Relaxed crystal structures

NiCoO3 (R-3), relaxed in r2SCAN+U:
{"group": "R-3", "cell": {"a": 4.879, "c": 13.408}, "sites": [["Ni", "6c", 0, 0, 0.1451], ["Co", "6c", 0, 0, 0.3423], ["O", "18f", 0.015, 0.3148, 0.2555]]}

Ni2ScRuO6 (R3), relaxed in r2SCAN+U:
{"group": "R3", "cell": {"a": 5.135, "c": 13.768}, "sites": [["Ni", "3a", 0, 0, 0.144], ["Ni", "3a", 0, 0, 0.8474], ["Ru", "3a", 0, 0, 0.3453], ["Sc", "3a", 0, 0, 0.6389], ["O", "9b", 0.9873, 0.288, 0.2486], ["O", "9b", 0.9783, 0.6753, 0.7462]]}

Ni2ScRuO6 (R3), relaxed in r2SCAN+U:
{"group": "R3", "cell": {"a": 5.116, "c": 13.937}, "sites": [["Ni", "3a", 0, 0, 0.142], ["Sc", "3a", 0, 0, 0.85], ["Ru", "3a", 0, 0, 0.3421], ["Ni", "3a", 0, 0, 0.6464], ["O", "9b", 1.0008, 0.2963, 0.2489], ["O", "9b", 0.98, 0.673, 0.7439]]}

K2NiFeO4 (I-4), relaxed in r2SCAN+U:
{"group": "I-4", "cell": {"a": 5.657, "c": 7.657}, "sites": [["Fe", "2a", 0, 0, 0], ["Ni", "2c", 0, 0.5, 0.25], ["K", "2b", 0, 0, 0.5], ["K", "2d", 0, 0.5, 0.75], ["O", "8g", 0.1266, 0.2508, 0.1261]]}

NiRuAsO6 (P312), relaxed in r2SCAN+U:
{"group": "P312", "cell": {"a": 4.933, "c": 4.368}, "sites": [["Ni", "1a", 0, 0, 0], ["Ru", "1d", "1/3", "2/3", 0.5], ["As", "1f", "2/3", "1/3", 0.5], ["O", "6l", 0.3621, 0.0153, 0.2683]]}

CuNi3O4 (C2/m), relaxed in r2SCAN+U:
{"group": "C2/m", "cell": {"a": 9.787, "b": 2.908, "c": 5.244, "beta": 96.88}, "sites": [["Cu", "2a", 0, 0, 0], ["Ni", "2d", 0, 0.5, 0.5], ["Ni", "4i", 0.7479, 0, 0.2517], ["O", "4i", 0.3776, 0, 0.1115], ["O", "4i", 0.1317, 0, 0.4033]]}

NiFeO3 (R-3), relaxed in r2SCAN+U:
{"group": "R-3", "cell": {"a": 4.982, "c": 13.593}, "sites": [["Ni", "6c", 0, 0, 0.1461], ["Fe", "6c", 0, 0, 0.3506], ["O", "18f", 1.0138, 0.3106, 0.2529]]}

Na2NiFeO4 (I-4), relaxed in r2SCAN+U:
{"group": "I-4", "cell": {"a": 5.123, "c": 7.983}, "sites": [["Fe", "2a", 0, 0, 0], ["Ni", "2c", 0, 0.5, 0.25], ["Na", "2b", 0, 0, 0.5], ["Na", "2d", 0, 0.5, 0.75], ["O", "8g", 0.1755, 0.2521, 0.1256]]}
